Relaxed point defects in Hg3ZnS4 (P-43m)

Each is one defect in a periodic cell, named by the atoms that it adds and removes. Nearby atoms may have rearranged, and its site needn't be the most stable one. Unless it was free, the lattice is the bulk crystal's, which may come from another functional.

Br in place of one S atom (BrHg18S23Zn6, charge -1), relaxed in r2SCAN+rVV10:
48
Lattice="-5.7574 -5.7574 5.7574 -5.7574 5.7574 5.7574 -5.7574 0 -11.5148" pbc="T T T"
Hg -8.423 -0.045 -8.654
S -10.035 -1.386 -6.958
S -7.251 1.415 -6.948
Zn -5.566 0.102 -5.929
Zn -11.491 -0.025 -5.692
Hg -8.816 2.974 -5.478
Hg -8.792 -2.974 -5.448
S -6.814 -1.278 -4.55
S -10.246 1.338 -4.28
Br -11.233 -4.64 -4.192
Hg -8.429 -0.028 -3.137
Hg -3.013 -0.036 -3.111
Hg -5.748 -2.788 -2.819
Hg -14.353 0.227 -2.753
Hg -5.868 2.947 -2.789
Hg -11.455 3.159 -2.699
Hg -11.868 -2.479 -2.416
S -9.885 4.738 -1.631
S -9.924 -1.321 -1.398
S -12.707 1.405 -1.361
S -4.322 -1.342 -1.308
S -7.129 1.335 -1.33
Hg -8.856 2.97 -0.212
Zn -11.377 -0.027 -0.098
Hg -8.445 -2.982 -0.033
Zn -5.717 0.02 -0.002
S -10.183 -4.24 1.303
S -12.784 -1.319 1.283
S -10.151 1.395 1.31
S -7.167 4.257 1.337
S -7.014 -1.371 1.363
S -4.356 1.295 1.415
Hg -13.93 0.932 2.086
Hg -8.687 -0.06 2.744
Hg -5.73 2.849 2.898
Hg -5.692 -2.799 3.046
S -7.248 -4.465 4.234
S -10.088 -1.386 4.439
S -7.084 1.229 4.361
S -12.714 1.26 4.426
Zn -6.202 5.43 5.51
Hg -8.835 2.497 5.653
Hg -8.566 -2.981 5.802
Zn -11.531 -0.166 5.808
S -7.333 4.075 7.038
S -7.185 -1.301 7.149
S -10.316 1.244 7.222
S -10.189 -1.328 10.171

Br in place of one S atom (BrHg36S47Zn12, charge +1), relaxed in r2SCAN+rVV10:
96
Lattice="5.7574 11.5148 5.7574 5.7574 5.7574 -11.5148 -5.7574 11.5148 -5.7574" pbc="T T T"
Hg 3.105 17.018 -14.158
S 1.317 15.883 -12.864
Zn 5.759 11.501 -11.511
Hg 2.893 14.363 -11.492
Zn 0.005 17.266 -11.512
Zn 5.771 17.268 -11.497
Hg 2.871 20.139 -11.464
Zn 5.752 23.017 -11.518
S 4.369 10.16 -10.193
S 1.327 12.85 -10.19
S -1.361 15.92 -10.185
S 4.4 15.923 -10.174
S 1.328 18.608 -10.166
S 4.406 21.687 -10.159
Hg 0.012 14.402 -8.671
Hg 5.732 25.866 -8.661
Hg 2.838 11.544 -8.636
Hg 5.736 14.385 -8.634
Hg 2.871 17.272 -8.634
Hg 5.745 20.142 -8.636
Hg 2.863 23.032 -8.637
Hg 5.493 8.877 -8.392
S 4.381 7.068 -7.105
S 1.329 10.159 -7.114
S 7.146 10.199 -7.073
S -1.344 12.824 -7.137
S 4.405 12.836 -7.111
S 1.331 15.914 -7.115
S 7.097 15.913 -7.116
S 4.41 18.604 -7.11
S 1.336 21.674 -7.117
S 7.103 21.677 -7.118
S 4.402 24.365 -7.104
Hg -2.637 14.625 -6.026
Zn 11.398 17.148 -5.869
Zn -0.001 11.504 -5.75
Hg 2.878 14.391 -5.783
Hg 8.608 14.374 -5.771
Zn 0.017 17.285 -5.754
Zn 5.75 17.252 -5.767
Hg 8.597 20.12 -5.782
Hg 2.881 20.154 -5.787
Zn 5.746 23.007 -5.775
Hg 2.848 8.637 -5.745
Zn 5.76 11.528 -5.734
S 1.32 7.096 -4.429
S -1.356 10.129 -4.436
S 4.398 10.156 -4.426
S 1.347 12.848 -4.429
Br -4.405 12.869 -4.403
S 7.088 12.87 -4.396
S 4.396 15.915 -4.42
S 10.138 15.902 -4.404
S -1.322 15.954 -4.371
S 1.358 18.626 -4.428
S 7.079 18.613 -4.421
S 4.403 21.675 -4.42
Hg 2.872 5.791 -2.919
Hg 0.024 8.618 -2.864
Hg 5.733 8.635 -2.877
Hg 2.882 11.518 -2.886
Hg 0.05 14.384 -2.892
Hg 5.727 14.398 -2.874
Hg 2.874 17.274 -2.896
Hg 8.587 17.265 -2.905
Hg -0.012 20.132 -2.905
Hg 5.736 20.145 -2.889
Hg 2.851 23.021 -2.924
S 1.321 4.403 -1.386
S 4.402 7.08 -1.354
S 1.342 10.169 -1.354
S 1.352 15.929 -1.351
S 7.094 15.92 -1.352
S 4.407 18.608 -1.356
S 1.351 21.661 -1.373
S -1.344 7.084 -1.348
S 4.405 12.848 -1.346
S -1.314 12.898 -1.316
S -1.341 18.62 -1.341
Hg 2.881 8.627 -0.02
Zn 5.747 11.496 -0.006
Hg 2.875 14.384 -0.013
Hg 8.625 14.388 -0.022
Zn 5.735 17.252 -0.011
Hg 2.853 20.109 -0.024
S 1.329 7.105 1.329
S 4.398 10.155 1.341
S 1.346 12.866 1.347
S 7.094 12.856 1.323
S 4.394 15.919 1.344
S 1.341 18.603 1.342
Hg 5.737 14.366 2.838
Hg 2.867 5.818 2.867
Hg 2.856 11.5 2.856
Hg 2.875 17.275 2.875
S 4.39 12.854 4.388
